Relaxed structures from a DFT study of gaseous IrBr3; name: iridium tribromide

They can include metastable forms and fragments. An ion may have rearranged or come apart. Learned potentials proposed many of the starting structures.

The neutral form of IrBr3 (3 Br and 1 Ir atoms, triplet), relaxed in ωB97X-D3(BJ):
4
pbc="F F F"
Ir 0.293 0.082 0.005
Br -1.931 -0.536 -0.032
Br 0.922 -0.277 2.201
Br 0.716 0.732 -2.174

The cation of IrBr3 (3 Br and 1 Ir atoms, charge +1, quartet), relaxed in ωB97X-D3(BJ):
4
pbc="F F F"
Ir 0.213 0.072 0.006
Br -1.909 -0.644 -0.055
Br 0.876 0.011 2.181
Br 0.821 0.561 -2.132

The anion of IrBr3 (3 Br and 1 Ir atoms, charge -1, doublet), relaxed in ωB97X-D3(BJ):
4
pbc="F F F"
Ir -0.152 -0.154 -0.42
Br -2.38 -0.679 0.3
Br 0.61 0.619 1.69
Br 1.922 0.213 -1.57
